Relaxed structures: F-43m BeS(100) on Pmc21 AlGaN2(010) [wurtzite (10-10)]

4 cells of BeS(100) on 3 of AlGaN2(010), with [010] along [001]; the film is strained by +4.6% and −3.1% in the plane and −0.2% along its normal. The learned potential PET-MAD placed the film on the substrate, for up to three pairs of terminations. DFT then relaxed up to 6 Å on each side of the interface, with the rest of the substrate held and the rest of the film rigid, and the same atoms of each slab alone.

The interface (24 Al, 32 Be, 24 Ga, 48 N and 32 S atoms), relaxed in r2SCAN+rVV10:
160
Lattice="0 5.0877 0 -9.4244 0 0 0 0 53.76" pbc="T T F"
N -6.283 1.965 7.233
N -3.141 1.965 7.233
N 0 1.965 7.233
Ga -6.283 0.17 7.446
Ga -3.142 0.17 7.446
Ga 0 0.17 7.446
Al -7.853 2.531 7.995
Al -4.711 2.531 7.995
Al -1.57 2.531 7.995
N -7.853 4.422 8.102
N -4.712 4.422 8.102
N -1.57 4.422 8.102
N -7.854 1.895 9.837
N -4.713 1.895 9.837
N -1.571 1.895 9.837
Al -7.854 0.012 9.921
Al -4.712 0.012 9.921
Al -1.571 0.012 9.921
N -6.283 4.499 10.746
N -3.142 4.499 10.746
N 0 4.499 10.746
Ga -6.283 2.53 10.764
Ga -3.142 2.53 10.764
Ga 0 2.53 10.764
Ga -6.283 0.002 12.604
Ga -3.141 0.002 12.604
Ga 0 0.002 12.604
N -6.283 1.963 12.633
N -3.141 1.963 12.633
N 0 1.963 12.633
Al -7.854 2.544 13.505
Al -4.712 2.544 13.505
Al -1.571 2.544 13.505
N -7.854 4.433 13.543
N -4.712 4.433 13.543
N -1.571 4.433 13.543
Al -7.854 0 15.308
Al -4.712 0 15.308
Al -1.571 0 15.308
N -7.854 1.889 15.27
N -4.712 1.889 15.27
N -1.571 1.889 15.27
Ga -6.283 2.546 16.209
Ga -3.141 2.546 16.209
Ga 0 2.546 16.209
N -6.283 4.507 16.18
N -3.141 4.507 16.18
N 0 4.507 16.18
Ga -6.283 0.002 18.039
Ga -3.141 0.002 18.039
Ga 0 0.002 18.039
N -6.283 1.963 18.068
N -3.141 1.963 18.068
N 0 1.963 18.068
Al -7.854 2.544 18.94
Al -4.712 2.544 18.94
Al -1.571 2.544 18.94
N -7.854 4.433 18.978
N -4.712 4.433 18.978
N -1.571 4.433 18.978
Al -7.854 0 20.743
Al -4.712 0 20.743
Al -1.571 0 20.743
N -7.854 1.889 20.706
N -4.712 1.889 20.706
N -1.571 1.889 20.706
Ga -6.283 2.546 21.644
Ga -3.141 2.546 21.644
Ga 0 2.546 21.644
N -6.283 4.507 21.615
N -3.141 4.507 21.615
N 0 4.507 21.615
Ga -9.407 0.013 23.468
Ga -3.14 0.001 23.462
N -9.421 1.974 23.51
N -6.285 1.954 23.508
N -3.137 1.964 23.514
Ga -6.295 5.084 23.463
N -4.731 4.421 24.343
Al -7.85 2.549 24.366
Al -4.71 2.537 24.376
Al -1.571 2.584 24.38
N -7.847 4.436 24.428
N -1.55 4.465 24.35
Al -1.613 0.049 26.122
Al -4.665 5.023 26.117
N -4.71 1.826 26.172
N -7.862 1.869 26.164
N -1.557 1.942 26.188
Al -7.838 5.062 26.221
N -3.124 4.475 26.845
Ga -6.281 2.454 27.038
Ga -9.4 2.655 27.014
N -6.24 4.366 27.024
N -0.044 4.586 26.972
Ga -3.162 2.642 27.072
Be -5.65 4.612 28.506
Be -0.474 4.755 28.518
S -6.558 1.082 29.343
S -1.835 0.898 29.363
S -8.926 3.25 29.448
S -4.245 3.389 29.382
Be -3.009 4.696 30.543
Be -5.348 2.17 30.648
Be -7.739 4.71 30.589
Be -0.728 2.078 30.665
S -8.909 0.843 31.83
S -4.192 0.863 31.808
S -1.87 3.412 31.817
S -6.56 3.451 31.813
Be -7.737 2.148 33.027
Be -3.031 2.141 33.026
Be -5.372 4.7 33.03
Be -0.681 4.667 33.031
S -6.561 0.87 34.237
S -1.849 0.87 34.237
S -8.917 3.414 34.237
S -4.205 3.414 34.237
Be -5.383 2.142 35.451
Be -0.671 2.142 35.451
Be -7.739 4.686 35.451
Be -3.027 4.686 35.451
S -8.917 0.87 36.665
S -4.205 0.87 36.665
S -6.561 3.414 36.665
S -1.849 3.414 36.665
Be -7.739 2.142 37.879
Be -3.027 2.142 37.879
Be -5.383 4.686 37.879
Be -0.671 4.686 37.879
S -6.561 0.87 39.092
S -1.849 0.87 39.092
S -8.917 3.414 39.092
S -4.205 3.414 39.092
Be -5.383 2.142 40.306
Be -0.671 2.142 40.306
Be -7.739 4.686 40.306
Be -3.027 4.686 40.306
S -8.917 0.87 41.52
S -4.205 0.87 41.52
S -6.561 3.414 41.52
S -1.849 3.414 41.52
Be -7.739 2.142 42.714
Be -3.027 2.142 42.714
Be -5.384 4.687 42.722
Be -0.672 4.687 42.722
S -6.566 0.873 43.928
S -1.854 0.873 43.928
S -8.911 3.413 43.926
S -4.198 3.413 43.926
Be -5.384 2.146 45.14
Be -0.672 2.146 45.14
Be -7.741 4.686 45.155
Be -3.029 4.686 45.155
S -9.014 0.789 46.393
S -4.302 0.789 46.393
S -6.461 3.501 46.396
S -1.749 3.501 46.396
Be -7.734 2.143 46.56
Be -3.022 2.143 46.56

The strained slab of F-43m BeS(100) alone (32 Be and 32 S atoms), relaxed in r2SCAN+rVV10:
64
Lattice="0 5.0877 0 -9.4244 0 0 0 0 30.72" pbc="T T F"
Be -5.38 4.696 6.675
Be -0.668 4.695 6.68
S -6.657 0.962 6.846
S -1.944 0.962 6.847
S -8.817 3.337 6.847
S -4.105 3.338 6.846
Be -5.377 2.148 8.086
Be -0.664 2.147 8.086
Be -7.733 4.691 8.101
Be -3.021 4.691 8.101
S -8.916 0.874 9.315
S -4.204 0.875 9.314
S -6.548 3.422 9.315
S -1.835 3.423 9.315
Be -7.732 2.148 10.518
Be -3.02 2.149 10.518
Be -5.376 4.693 10.526
Be -0.665 4.692 10.526
S -6.554 0.877 11.722
S -1.842 0.877 11.722
S -8.91 3.421 11.722
S -4.198 3.421 11.722
Be -5.376 2.149 12.936
Be -0.664 2.149 12.936
Be -7.732 4.693 12.936
Be -3.02 4.693 12.936
S -8.91 0.877 14.15
S -4.198 0.877 14.15
S -6.554 3.421 14.15
S -1.842 3.421 14.15
Be -7.732 2.149 15.363
Be -3.02 2.149 15.363
Be -5.376 4.693 15.363
Be -0.664 4.693 15.363
S -6.554 0.877 16.577
S -1.842 0.877 16.577
S -8.91 3.421 16.577
S -4.198 3.421 16.577
Be -5.376 2.149 17.791
Be -0.664 2.149 17.791
Be -7.732 4.693 17.791
Be -3.02 4.693 17.791
S -8.91 0.877 19.005
S -4.198 0.877 19.005
S -6.554 3.421 19.005
S -1.842 3.421 19.005
Be -7.732 2.149 20.198
Be -3.02 2.149 20.198
Be -5.377 4.694 20.206
Be -0.664 4.694 20.206
S -6.559 0.88 21.413
S -1.847 0.88 21.413
S -8.903 3.42 21.411
S -4.191 3.42 21.411
Be -5.377 2.152 22.625
Be -0.665 2.152 22.625
Be -7.734 4.693 22.64
Be -3.022 4.693 22.64
S -9.007 0.796 23.877
S -4.295 0.796 23.877
S -6.454 3.508 23.88
S -1.742 3.508 23.88
Be -7.727 2.15 24.045
Be -3.015 2.15 24.045

The interface (24 Al, 32 Be, 24 Ga, 48 N and 32 S atoms), relaxed in r2SCAN+rVV10:
160
Lattice="0 5.0877 0 -9.4244 0 0 0 0 56" pbc="T T F"
N -6.283 1.965 7.279
N -3.141 1.965 7.279
N 0 1.965 7.279
Ga -6.283 0.17 7.493
Ga -3.142 0.17 7.493
Ga 0 0.17 7.493
Al -7.853 2.531 8.042
Al -4.711 2.531 8.042
Al -1.57 2.531 8.042
N -7.853 4.422 8.148
N -4.712 4.422 8.148
N -1.57 4.422 8.148
N -7.854 1.895 9.883
N -4.713 1.895 9.883
N -1.571 1.895 9.883
Al -7.854 0.012 9.967
Al -4.712 0.012 9.967
Al -1.571 0.012 9.967
Ga -6.283 2.53 10.811
Ga -3.142 2.53 10.811
Ga 0 2.53 10.811
N -6.283 4.499 10.793
N -3.142 4.499 10.793
N 0 4.499 10.793
Ga -6.283 0.002 12.651
Ga -3.141 0.002 12.651
Ga 0 0.002 12.651
N -6.283 1.963 12.68
N -3.141 1.963 12.68
N 0 1.963 12.68
Al -7.854 2.544 13.552
Al -4.712 2.544 13.552
Al -1.571 2.544 13.552
N -7.854 4.433 13.589
N -4.712 4.433 13.589
N -1.571 4.433 13.589
N -7.854 1.889 15.317
N -4.712 1.889 15.317
N -1.571 1.889 15.317
Al -7.854 0 15.354
Al -4.712 0 15.354
Al -1.571 0 15.354
N -6.283 4.507 16.226
N -3.141 4.507 16.226
N 0 4.507 16.226
Ga -6.283 2.546 16.255
Ga -3.141 2.546 16.255
Ga 0 2.546 16.255
Ga -6.283 0.002 18.086
Ga -3.141 0.002 18.086
Ga 0 0.002 18.086
N -6.283 1.963 18.115
N -3.141 1.963 18.115
N 0 1.963 18.115
Al -7.854 2.544 18.987
Al -4.712 2.544 18.987
Al -1.571 2.544 18.987
N -7.854 4.433 19.024
N -4.712 4.433 19.024
N -1.571 4.433 19.024
Al -7.854 0 20.789
Al -4.712 0 20.789
Al -1.571 0 20.789
N -7.854 1.889 20.752
N -4.712 1.889 20.752
N -1.571 1.889 20.752
Ga -6.283 2.546 21.691
Ga -3.141 2.546 21.691
Ga 0 2.546 21.691
N -6.283 4.507 21.661
N -3.141 4.507 21.661
N 0 4.507 21.661
N -6.273 1.955 23.548
N -3.144 1.956 23.546
N -0.002 1.957 23.537
Ga -6.28 5.076 23.536
Ga -3.14 5.078 23.536
Ga -0.001 5.08 23.531
Al -7.851 2.549 24.364
Al -4.705 2.553 24.403
Al -1.575 2.554 24.377
N -7.859 4.433 24.46
N -4.709 4.438 24.461
N -1.566 4.438 24.468
N -7.86 1.865 26.151
N -4.701 1.875 26.218
N -1.564 1.879 26.166
Al -7.844 5.064 26.3
Al -4.71 5.065 26.306
Al -1.578 5.074 26.311
Ga -9.416 2.689 26.836
Ga -6.291 2.671 26.894
Ga -3.129 2.681 26.954
N -9.422 4.496 27.115
N -6.279 4.489 27.07
N -3.144 4.507 27.087
S -2.282 1.833 29.221
S -7.103 1.965 29.25
Be -8.053 0.89 30.531
Be -3.327 0.904 30.542
Be -1.453 2.971 30.545
Be -6.181 2.969 30.598
S -2.394 4.477 31.64
S -4.734 1.941 31.697
S -0.031 1.938 31.691
S -7.103 4.493 31.658
Be -5.912 0.658 32.9
Be -1.201 0.655 32.89
Be -8.287 3.22 32.898
Be -3.565 3.222 32.9
S -7.097 1.941 34.103
S -2.383 1.937 34.103
S -4.74 4.483 34.107
S -0.032 4.483 34.106
Be -8.275 0.667 35.316
Be -3.563 0.667 35.316
Be -5.919 3.211 35.316
Be -1.207 3.211 35.316
S -4.741 1.939 36.529
S -0.029 1.939 36.529
S -7.097 4.483 36.529
S -2.385 4.483 36.529
Be -5.919 0.667 37.743
Be -1.207 0.667 37.743
Be -8.275 3.211 37.743
Be -3.563 3.211 37.743
S -7.097 1.939 38.957
S -2.385 1.939 38.957
S -4.741 4.483 38.957
S -0.029 4.483 38.957
Be -8.275 0.667 40.17
Be -3.563 0.667 40.17
Be -5.919 3.211 40.17
Be -1.207 3.211 40.17
S -4.741 1.939 41.384
S -0.029 1.939 41.384
S -7.097 4.483 41.384
S -2.385 4.483 41.384
Be -5.919 0.667 42.598
Be -1.207 0.667 42.598
Be -8.275 3.211 42.598
Be -3.563 3.211 42.598
S -7.096 1.94 43.794
S -2.384 1.94 43.794
S -4.739 4.483 43.813
S -0.027 4.483 43.813
Be -8.265 0.693 45.005
Be -3.553 0.693 45.005
Be -5.928 3.186 45.005
Be -1.216 3.186 45.005
S -7.096 4.483 46.193
S -2.384 4.483 46.193
S -4.738 1.94 46.263
S -0.025 1.94 46.263
Be -5.62 0.348 47.309
Be -0.907 0.348 47.309
Be -8.572 3.53 47.311
Be -3.859 3.53 47.311
S -4.74 4.485 48.73
S -0.027 4.485 48.73

The strained slab of F-43m BeS(100) alone (32 Be and 32 S atoms), relaxed in r2SCAN+rVV10:
64
Lattice="0 5.0877 0 -9.4244 0 0 0 0 33.6" pbc="T T F"
S -7.093 1.955 7.006
S -2.38 1.955 7.006
Be -7.981 0.998 8.409
Be -3.269 0.998 8.409
Be -6.202 2.908 8.409
Be -1.49 2.908 8.41
S -7.091 4.497 9.481
S -2.379 4.498 9.481
S -4.736 1.953 9.555
S -0.023 1.953 9.556
Be -5.902 0.657 10.742
Be -1.191 0.657 10.742
Be -8.279 3.248 10.742
Be -3.567 3.248 10.742
S -7.091 1.953 11.942
S -2.379 1.953 11.942
S -4.734 4.496 11.958
S -0.022 4.497 11.957
Be -8.268 0.68 13.158
Be -3.556 0.68 13.158
Be -5.912 3.224 13.158
Be -1.2 3.224 13.158
S -4.734 1.952 14.372
S -0.022 1.952 14.372
S -7.09 4.496 14.372
S -2.378 4.496 14.372
Be -5.912 0.68 15.585
Be -1.2 0.68 15.585
Be -8.268 3.224 15.585
Be -3.556 3.224 15.585
S -7.09 1.952 16.799
S -2.378 1.952 16.799
S -4.734 4.496 16.799
S -0.022 4.496 16.799
Be -8.268 0.68 18.013
Be -3.556 0.68 18.013
Be -5.912 3.224 18.013
Be -1.2 3.224 18.013
S -4.734 1.952 19.227
S -0.022 1.952 19.227
S -7.09 4.496 19.227
S -2.378 4.496 19.227
Be -5.912 0.68 20.44
Be -1.2 0.68 20.44
Be -8.268 3.224 20.44
Be -3.556 3.224 20.44
S -7.089 1.953 21.636
S -2.377 1.953 21.636
S -4.732 4.496 21.655
S -0.02 4.496 21.655
Be -8.258 0.707 22.848
Be -3.546 0.707 22.848
Be -5.921 3.199 22.847
Be -1.209 3.199 22.847
S -7.089 4.497 24.035
S -2.377 4.497 24.035
S -4.731 1.953 24.105
S -0.019 1.953 24.105
Be -5.613 0.361 25.151
Be -0.901 0.361 25.151
Be -8.565 3.544 25.154
Be -3.852 3.544 25.154
S -4.733 4.498 26.572
S -0.021 4.498 26.572
